Relaxed structures from a DFT study of an O vacancy near the interface of amorphous Al2O3 on amorphous InGa3Zn2O8

They can include metastable forms and reference structures, such as a clean host or a free molecule. Learned potentials proposed many of the starting structures, and made any amorphous part.

A periodic cell (Al104Ga60In20O315Zn40), relaxed in HSE06:
539
Lattice="11 11 0 -11 11 0 0 0 25.3497" pbc="T T T"
Ga -2.669 3.922 0.225
O 7.826 9.27 0.242
O -3.146 9.368 0.216
Ga -2.655 14.896 0.226
O 0.264 9.919 0.28
O 0.268 20.88 0.274
In 2.493 3.83 0.425
Zn 6.953 11.066 0.359
In 2.523 14.878 0.403
O 5.451 7.175 0.519
Zn 3.624 11.65 0.633
O -5.408 7.206 0.656
Zn -3.527 11.293 0.677
Zn -7.423 11.647 0.664
Ga 3.456 7.295 0.943
Ga -1.432 9.101 0.939
Ga -5.502 16.225 0.936
Ga 5.533 16.237 0.909
Ga -1.461 20.072 0.949
Ga 3.439 18.332 0.96
O 3.642 5.408 1.141
O -2.031 5.493 1.132
O 5.772 14.144 1.141
O -2.066 16.459 1.113
O 3.682 16.46 1.083
O 1.524 7.773 1.219
O -5.245 14.168 1.198
In -0.039 17.172 1.209
O 1.507 18.689 1.15
In 0.001 6.192 1.265
O -2.062 2.877 1.621
O 2.978 13.268 1.642
O -2.02 13.836 1.61
O 0.328 0.978 1.746
Zn -0.128 2.858 1.691
O -7.727 10.092 1.742
O 3.293 10.089 1.699
O -8.03 13.256 1.685
Zn -0.077 13.878 1.673
O 0.346 11.993 1.755
Zn -9.572 9.652 1.879
Zn 1.438 9.716 1.903
O -2.034 10.546 2.147
O 9.024 10.423 2.225
O -4.746 11.34 2.194
O 6.218 11.308 2.16
O 0.738 4.454 2.347
O -1.13 7.809 2.326
O 0.758 15.477 2.323
O -1.113 18.738 2.328
Ga -4.98 13.084 2.615
Ga 6.077 13.067 2.558
O -5.015 5.505 2.743
Zn -2.692 6.423 2.735
O -7.069 7.795 2.739
O 3.947 7.794 2.733
O -5.032 16.532 2.749
Zn -2.705 17.396 2.732
O -3.764 8.001 3.07
O 7.239 7.974 3.069
Ga 10.302 11.333 3.143
Ga -0.725 11.388 3.142
Zn -2.383 3.701 3.278
Ga -5.388 7.275 3.308
Zn -2.333 14.656 3.283
Ga 5.614 7.295 3.363
Ga 3.879 9.858 3.409
In 7.307 9.994 3.406
Ga 2.848 13.002 3.428
Ga -7.153 9.867 3.454
In -3.722 10.003 3.467
Ga -8.184 12.999 3.469
O 0.365 9.85 3.601
O 0.411 20.796 3.604
O 4.672 13.529 3.819
O 0.924 6.719 3.866
O -3.737 13.428 3.937
O 7.273 13.402 3.927
O -6.362 13.545 3.86
Zn -6.24 15.581 3.879
Zn 4.782 15.556 3.869
O 0.961 17.713 3.909
Ga -0.295 8.089 3.959
Ga -0.29 19.053 3.96
Ga 1.256 4.809 4.077
O 2.892 11.333 4.096
Ga 1.274 15.809 4.062
Zn 2.782 7.133 4.244
O -8.125 11.341 4.152
O -0.98 1.772 4.307
O -2.337 5.26 4.3
O -1.009 12.836 4.296
O -2.327 16.23 4.293
Zn 2.812 18.123 4.282
O -5.583 9.747 4.388
O 5.436 9.709 4.359
O 1.78 13.943 4.548
O 1.759 2.947 4.588
O 3.092 5.215 4.652
O 3.12 16.196 4.652
O -8.031 8.896 5.014
O 2.962 8.899 4.99
O 8.57 10.639 4.981
O -2.393 10.668 4.955
O -5.846 7.206 5.138
Zn -9.392 10.307 5.128
Zn 1.626 10.333 5.102
O 5.154 7.198 5.171
Ga -2.71 12.511 5.218
Ga 8.311 12.487 5.205
Ga 5.491 13.444 5.525
O -0.971 8.024 5.632
Ga -5.53 13.459 5.559
O -5.103 15.263 5.601
O 5.907 15.253 5.592
O -0.955 19.008 5.645
O 0.511 4.692 5.815
O 0.534 15.684 5.807
Zn -0.3 2.89 5.853
Ga 4.607 8.834 5.947
Zn -0.32 13.918 5.877
Ga -6.38 8.834 5.96
O -4.373 12.158 6.12
O 6.647 12.169 6.138
In -3.201 4.978 6.203
In -3.201 15.982 6.197
Zn 4.794 5.836 6.421
Zn 4.803 16.838 6.391
O -2.252 2.855 6.478
In 2.424 3.86 6.521
O -2.263 13.851 6.506
In 2.451 14.845 6.49
Zn -0.261 6.334 6.583
Zn -0.239 17.323 6.588
In -1.898 9.568 6.702
In 9.107 9.552 6.706
O 0.61 10.298 6.691
O -6.959 13.446 6.741
O 4.058 13.432 6.714
O 0.604 21.285 6.721
O -6.47 10.429 6.987
O 4.543 10.42 6.971
O -3.915 9.174 7.236
O 7.096 9.16 7.262
Ga -4.704 10.817 7.379
Ga 6.31 10.806 7.367
O 0.959 13.483 7.448
O 0.949 2.475 7.456
O -1.825 5.726 7.466
O 1.318 7.063 7.474
O -1.809 16.705 7.458
O 1.311 18.056 7.528
O -4.7 5.998 7.645
O 3.607 5.081 7.737
O 3.623 16.075 7.721
O -4.694 16.989 7.661
O -6.778 8.035 7.769
O 4.221 8.032 7.771
Ga 0.862 8.759 7.775
Zn -9.502 11.611 7.771
Zn 1.499 11.614 7.755
Ga 0.858 19.755 7.816
O -2.14 11.26 8.093
O 8.862 11.259 8.084
O -0.887 8.838 8.45
Ga -6.566 12.917 8.447
Ga 4.442 12.911 8.427
In -2.96 13.219 8.497
In 8.029 13.206 8.452
O -0.89 19.872 8.5
Ga 3.864 9.766 8.649
Zn 2.875 6.705 8.677
Ga -7.139 9.768 8.659
O 6.116 12.145 8.701
O -4.883 12.163 8.701
Zn 2.883 17.685 8.705
In -4.833 7.812 8.771
In 6.175 7.811 8.78
O 2.046 9.495 8.927
O -7.858 11.731 8.89
O 3.148 11.723 8.86
Ga 5.437 15.822 8.932
O -8.949 9.495 8.954
Ga -5.538 15.821 8.963
O -3.888 3.975 9.059
O -3.867 14.987 9.098
Ga 0.358 2.734 9.228
Zn -2.226 5.112 9.229
Ga 0.377 13.749 9.219
Zn -2.21 16.141 9.239
O -1.369 3.202 9.517
O -1.341 14.224 9.544
O -5.529 9.693 9.632
O 5.464 9.681 9.637
O 4.477 14.287 9.638
O 0.258 0.87 9.711
O 0.261 11.88 9.7
O -6.513 14.292 9.656
O 1.611 3.944 9.841
Ga 9.595 10.931 9.784
Ga -1.408 10.965 9.799
Ga -1.513 7.904 9.889
O 1.603 14.958 9.87
Ga -1.496 18.913 9.942
O -6.145 6.289 9.953
O 4.874 6.288 9.968
O -3.228 7.301 9.965
O -3.208 18.291 9.967
O -0.929 6.238 10.34
Zn 1.936 11.043 10.348
Zn -9.068 11.051 10.379
O -0.902 17.245 10.363
O 2.141 6.913 10.631
Zn -4.712 11.247 10.564
Zn 6.277 11.233 10.565
O -2.784 12.033 10.572
O 8.212 11.99 10.574
O 2.169 17.895 10.697
Ga 3.084 3.345 10.836
Ga 3.086 14.344 10.832
O -1.219 9.474 10.96
O -1.213 20.479 11.009
In 0.745 5.417 11.141
In 0.741 16.404 11.227
O -8.031 9.816 11.384
O 2.985 9.814 11.355
O 2.444 12.745 11.516
O -8.555 12.764 11.557
In -1.881 2.579 11.66
Zn -3.198 6.314 11.741
In -1.841 13.63 11.682
Zn -3.182 17.321 11.748
Ga 4.388 17.387 11.749
Ga 4.424 6.368 11.76
Ga 2.206 8.29 11.891
Ga 2.2 19.292 11.942
O -0.048 3.539 11.966
O 3.563 4.663 12.047
O 3.569 15.661 12.044
O -5.669 12.024 12.077
O 5.32 12.029 12.076
O -0.021 14.571 12.096
O -2.794 4.462 12.161
O -2.814 15.469 12.154
O -4.956 6.92 12.408
O 6.06 6.932 12.41
Zn 3.663 11.176 12.544
Zn -7.301 11.15 12.566
Ga -1.154 9.088 12.801
O -0.714 12.091 12.809
Ga 1.064 12.552 12.793
O -0.684 1.106 12.862
Ga 1.102 1.545 12.86
Ga -1.151 20.105 12.864
O 3.479 7.458 12.989
O -2.522 7.853 12.951
O 0.625 8.307 12.964
O 3.501 18.485 13.02
O -2.508 18.849 12.972
O 0.625 19.338 13.019
O 0.651 5.62 13.258
O 0.666 16.665 13.324
Ga -4.803 12.863 13.423
Ga 6.198 12.866 13.415
Ga -4.281 8.245 13.539
Ga 6.737 8.254 13.545
O 1.947 11.064 13.523
O -8.995 11.087 13.57
O -2.963 13.12 13.628
O 8.042 13.12 13.62
Al 0.046 4.045 13.67
O -5.003 14.671 13.698
O 6.008 14.672 13.717
Al -3.168 4.098 13.85
Zn 4.124 4.149 13.784
O -4.434 10.037 13.799
O 6.576 10.046 13.797
Al -3.174 15.102 13.842
Zn 4.144 15.179 13.779
Al 0.154 15.082 13.874
O 1.372 13.8 14.044
O 1.282 2.871 14.093
Al 0.732 7.033 14.234
Al 0.72 18.079 14.308
O -1.268 10.038 14.374
O 9.713 10.03 14.45
O -1.439 4.044 14.613
Ga -1.558 11.968 14.567
Ga 9.463 11.954 14.599
O -1.472 15.044 14.62
O -3.478 5.619 14.813
Al 3.743 7.497 14.824
O -3.499 16.617 14.809
Al -7.233 7.526 14.863
O 4.217 5.713 15.038
O 4.235 16.733 15.045
O -5.173 7.631 15.13
O 5.773 7.622 15.088
O -7.568 9.327 15.131
O 3.354 9.298 15.092
O -5.471 12.358 15.128
O 5.544 12.378 15.125
Al -8.937 10.486 15.203
Al 2.003 10.488 15.159
O 2.095 6.781 15.268
O -0.654 7.281 15.253
Al -4.506 10.842 15.334
Al 6.5 10.86 15.327
O 2.115 17.835 15.298
O -0.656 18.29 15.356
O 3.316 3.439 15.516
O 3.337 14.457 15.507
Al -5.112 16.798 15.638
Al -5.09 5.829 15.661
Al -2.196 6.504 15.743
Al -2.219 17.5 15.746
Al -1.001 8.993 15.814
Al 1.513 13.539 15.814
O -0.44 1.92 15.922
Al 1.473 2.528 15.867
Al 2.582 5.135 15.909
O -2.908 11.384 15.911
O 8.091 11.397 15.918
O -0.445 12.927 15.877
O 0.861 15.32 15.856
Al 2.562 16.151 15.862
O 2.317 11.97 16.05
Al -1.031 20.005 15.955
O 0.704 20.668 16.049
O -2.638 8.244 16.137
O 0.677 9.666 16.081
O -8.672 11.99 16.067
O -2.72 19.22 16.095
O 0.888 4.29 16.163
Al -6.179 13.698 16.175
Al 4.856 13.745 16.153
Al -1.113 3.599 16.414
Al -1.175 14.564 16.396
O 5.756 9.821 16.514
O -5.149 15.13 16.484
O 5.879 15.171 16.515
O -5.199 9.802 16.552
Al 6.596 8.215 16.724
Al 4.089 9.375 16.713
Al -4.311 8.244 16.79
Al -6.865 9.366 16.79
O -1.927 5.217 16.948
O -2.829 2.908 16.966
O -6.902 7.648 17.019
O 4.119 7.667 17.006
O -2.855 13.872 17.013
O -1.986 16.189 16.959
O -4.204 6.41 17.206
O -4.298 17.387 17.196
Al -3.588 4.466 17.384
Al -3.65 15.427 17.386
Al -2.95 12.191 17.504
Al 8.067 12.245 17.475
O -8.066 10.218 17.628
O 4.415 12.986 17.637
O 2.641 16.316 17.608
O 2.718 5.319 17.652
O 2.969 10.224 17.651
O -6.582 12.944 17.673
O 1.631 2.541 17.832
Al 1.205 9.632 17.823
O 1.635 13.606 17.754
Al 1.191 20.64 17.78
Al -8.221 12.046 17.936
Al 2.781 12.064 17.898
Al 2.92 17.987 18.142
O -0.748 20.131 18.109
O -0.606 3.482 18.242
Al 1.223 4.36 18.208
Al 3.009 6.986 18.185
O -0.588 14.501 18.19
O 1.47 18.978 18.246
O 1.571 7.982 18.309
O -0.609 9.103 18.298
O 6.632 11.646 18.316
Al 1.266 15.363 18.34
O 6.893 8.558 18.44
O -4.352 11.578 18.373
O 0.201 5.772 18.547
O -4.015 8.55 18.524
O -1.51 11.818 18.469
O 9.431 11.823 18.515
Al 0.026 12.834 18.507
Al 0.01 1.813 18.565
O -10.043 11.205 18.61
O 1.019 11.265 18.585
O 0.198 16.762 18.581
Al -1.452 16.103 18.945
Al -1.414 5.092 19.018
Al -3.603 6.856 19.001
Al -0.072 7.439 19.05
Al -3.689 17.875 18.96
Al -0.175 18.462 18.959
O -3.357 4.824 19.108
O -3.474 15.86 19.099
O -1.934 17.896 19.072
O -1.858 6.9 19.24
Al -5.731 12.53 19.215
Al 5.252 12.637 19.188
Al 6.444 10.093 19.319
Al 9.514 10.243 19.356
Al -1.397 10.282 19.385
Al -4.514 10.021 19.522
O -6.233 9.368 19.586
O 3.51 12.035 19.637
O 4.837 9.346 19.743
O -7.494 11.94 19.665
O 3.65 6.741 19.788
O 3.55 17.805 19.759
O 1.84 4.292 20.061
O -4.94 6.452 20.11
O -4.842 13.876 20.1
O 6.099 13.926 20.146
O 1.962 15.274 20.066
O 7.994 9.982 20.215
O 0.548 12.956 20.234
O 0.535 1.882 20.276
O 6.162 6.593 20.308
O -2.876 10.187 20.271
Al -9.966 11.139 20.492
Al 1.099 11.25 20.477
Al -4.736 15.703 20.529
Al 6.247 15.71 20.548
Al -6.021 7.848 20.581
O -8.834 9.745 20.59
O 2.272 9.897 20.566
O 5.767 11.493 20.58
O -1.077 4.711 20.731
Al 3.086 5.373 20.697
Al -7.15 10.47 20.663
Al 3.973 10.627 20.656
O -5.202 11.45 20.66
O -1.15 15.736 20.669
O 0.249 18.512 20.682
O 0.615 7.315 20.759
Al 4.962 7.889 20.805
O -0.38 10.306 20.8
Al 3.023 16.516 20.814
O -0.525 21.331 20.797
Al 1.378 3.019 21.241
Al 1.395 14.064 21.249
O -6.499 15.456 21.205
O -4.629 8.729 21.41
O 4.45 15.618 21.374
Al 1.805 8.466 21.499
Al -4.311 12.814 21.48
Al 6.67 12.77 21.536
Al 0.101 16.858 21.549
Al 1.8 19.165 21.533
Al 0.286 5.688 21.643
O 3.517 8.07 21.928
O -7.311 8.218 21.854
Al -3.264 9.631 21.905
Al 7.686 9.654 21.924
O 1.875 17.271 21.917
O -3.683 4.905 22.027
O 6.087 8.944 21.989
O -2.639 13.355 21.971
O 8.367 13.365 21.965
Al -2.045 4.134 22.124
O -3.737 15.839 22.052
O 2.221 5.84 22.206
O -8.23 13.448 22.221
O 2.785 13.458 22.229
Al -2.04 15.227 22.152
O -9.919 11.39 22.278
O 1.104 11.484 22.276
O 0.478 3.915 22.433
O 0.48 15.001 22.391
O -7.022 10.935 22.475
O 3.997 10.883 22.475
Al -0.285 10.27 22.626
Al -6.777 14.393 22.627
Al 4.221 14.41 22.645
Al -0.312 21.177 22.615
O -1.784 9.092 22.721
O 7.249 11.212 22.748
O -1.856 20.048 22.727
O -0.939 6.093 22.837
O -5.293 13.444 22.837
O 5.724 13.532 22.823
O -1.184 17.03 22.783
O -3.788 11.133 22.864
O 0.912 8.922 23.044
Al -8.449 11.833 23.035
Al 2.605 11.831 23.045
O 0.885 19.828 23.032
Al 3.401 6.823 23.165
O 4.915 6.055 23.272
Al -4.317 5.786 23.43
O -5.879 6.432 23.358
Al 5.442 10.315 23.433
Al -4.425 16.716 23.437
Al -1.625 7.498 23.537
Al -6.715 7.925 23.46
Al -5.54 10.835 23.48
Al -2.458 12.433 23.487
Al 8.535 12.387 23.48
Al -1.773 18.463 23.572
O -1.703 3.793 23.941
O -0.968 11.521 23.884
O 10.028 11.479 23.877
O -1.681 14.72 23.945
O -3.497 18.131 23.937
O -3.314 7.152 23.972
Al 0.054 3.981 24.107
O -5.506 9.152 24.052
Al 0.083 14.955 24.071
O -6.93 14.437 24.4
O 4.088 14.439 24.405
O 2.771 7.678 24.54
O 2.959 19.036 24.613
O 2.157 11.545 24.687
O -8.865 11.58 24.692
Al 5.745 13.507 24.705
O -4.293 4.658 24.84
Al 1.08 8.392 24.804
O 5.193 11.733 24.793
O 7.542 12.92 24.843
Al -5.266 13.582 24.766
O -4.33 15.576 24.84
Al 1.099 19.382 24.77
Al 6.461 8.308 24.909
O -5.822 11.839 24.901
O -3.436 12.931 24.883
O 0.974 5.146 25.032
O -0.661 7.734 25.008
Al -4.345 8.201 25.015
O 0.968 16.145 24.994
O -0.701 18.694 24.977
O 0.526 2.598 25.1
O 0.576 13.596 25.08
Al 0.42 0.743 25.234
Al 0.46 11.764 25.242
